Relaxed structures from a DFT study of the aqueous cleavage of the Si-C bond of Si(OH)3-CH3 (a cluster model of a low-k organosilicate) by HF; 3 further explicit waters

They can include metastable forms and fragments. Learned potentials proposed many of the starting structures.

The reactants' complex (1 C, 1 F, 13 H, 6 O and 1 Si atoms, singlet), relaxed in B3LYP-D4 in a continuum of water:
22
pbc="F F F"
O -1.495 -1.151 -0.057
Si 0.1 -1.412 -0.249
O 0.864 -0.779 1.081
O 0.722 -0.531 -1.516
C 0.41 -3.216 -0.449
F -2.521 1.236 -0.364
O 1.206 2.178 -1.248
O 0.06 1.397 2.561
O -0.817 2.66 0.399
H -1.886 -0.244 -0.173
H 1.829 -0.848 1.14
H 0.474 -0.781 -2.42
H -0.034 -3.586 -1.387
H -0.032 -3.78 0.388
H 1.492 -3.424 -0.474
H -1.7 1.952 0.002
H 1.074 1.216 -1.422
H 1.132 2.608 -2.113
H 0.325 0.562 2.107
H -0.649 1.143 3.171
H -0.505 2.252 1.261
H -0.05 2.547 -0.239

The products' complex (1 C, 1 F, 13 H, 6 O and 1 Si atoms, singlet), relaxed in B3LYP-D4 in a continuum of water:
22
pbc="F F F"
O 1.027 -0.903 1.432
Si 0.519 -1.884 0.25
O 0.478 -1.132 -1.209
O -0.904 -2.607 0.478
C 2.643 1.655 -0.495
F 1.607 -3.066 0.211
O -1.538 0.921 -0.854
O -0.375 1.361 1.626
O -3.072 -1.075 0.277
H 0.531 -0.044 1.565
H 1.245 -0.599 -1.472
H -0.862 0.344 -1.261
H 1.59 1.704 -0.807
H 3.056 0.667 -0.748
H 2.707 1.808 0.592
H -1.747 -2.072 0.41
H -1.77 1.582 -1.525
H -2.695 -0.294 -0.19
H -1.07 1.285 2.298
H -0.852 1.349 0.764
H 3.218 2.436 -1.014
H -3.737 -1.439 -0.327

An intermediate (1 C, 1 F, 13 H, 6 O and 1 Si atoms, singlet), relaxed in B3LYP-D4 in a continuum of water:
22
pbc="F F F"
O 1.205 2.006 0.068
Si 0.834 0.534 -0.39
O 2.069 -0.451 -0.37
O -0.577 0.134 -0.889
C -0.011 -0.258 2.496
F -2.444 1.668 -0.918
O 1.701 -2.887 -1.022
O -0.948 -2.54 -1.499
O -0.768 3.682 0.075
H 0.461 2.705 0.101
H 1.959 -1.442 -0.645
H -1.677 1 -0.917
H -0.211 -0.515 3.547
H -0.166 -1.153 1.876
H 1.032 0.086 2.42
H -0.702 0.541 2.189
H 0.738 -2.895 -1.271
H 2.183 -3.123 -1.83
H -0.917 -1.567 -1.338
H -1.226 -2.636 -2.422
H -1.526 3.141 -0.232
H -1.007 3.968 0.971

An intermediate (1 C, 1 F, 13 H, 6 O and 1 Si atoms, singlet), relaxed in B3LYP-D4 in a continuum of water:
22
pbc="F F F"
O -0.118 -0.048 -2.716
Si -0.201 -0.976 -1.334
O -0.758 0.756 -0.403
O 1.112 -0.945 -0.281
C -1.816 -1.684 -0.734
F 0.365 -2.343 -2.16
O 1.153 2.632 -0.061
O -1.062 0.593 2.271
O 1.655 0.678 1.825
H -0.457 0.855 -2.645
H -0.993 0.646 0.56
H 1.742 -1.666 -0.43
H -1.908 -1.578 0.359
H -2.662 -1.141 -1.186
H -1.912 -2.749 -0.988
H 1.539 2.093 0.667
H -0.065 1.474 -0.399
H 1.844 2.671 -0.741
H -1.355 -0.27 2.603
H -0.082 0.585 2.364
H 1.548 0.015 1.096
H 2.431 0.403 2.335

An intermediate (1 C, 1 F, 13 H, 6 O and 1 Si atoms, singlet), relaxed in B3LYP-D4 in a continuum of water:
22
pbc="F F F"
O 1.778 -0.357 0.415
Si 0.324 0.03 1.217
O -0.584 -1.062 0.159
O -0.623 1.302 0.549
C -0.124 -0.836 2.82
F 1.203 1.293 2.111
O -1.963 -0.732 -2.058
O 1.769 0.42 -2.206
O -0.594 1.409 -2.012
H 2.541 0.098 0.801
H -0.34 -1.989 0.281
H -0.392 2.159 0.938
H 0.654 -0.721 3.589
H -0.324 -1.909 2.674
H -1.05 -0.386 3.22
H -1.517 -0.933 -1.179
H -1.222 0.611 -2.191
H -2.905 -0.617 -1.859
H 1.812 -0.35 -2.796
H 1.831 0.053 -1.285
H 0.351 1.05 -2.203
H -0.626 1.469 -0.984
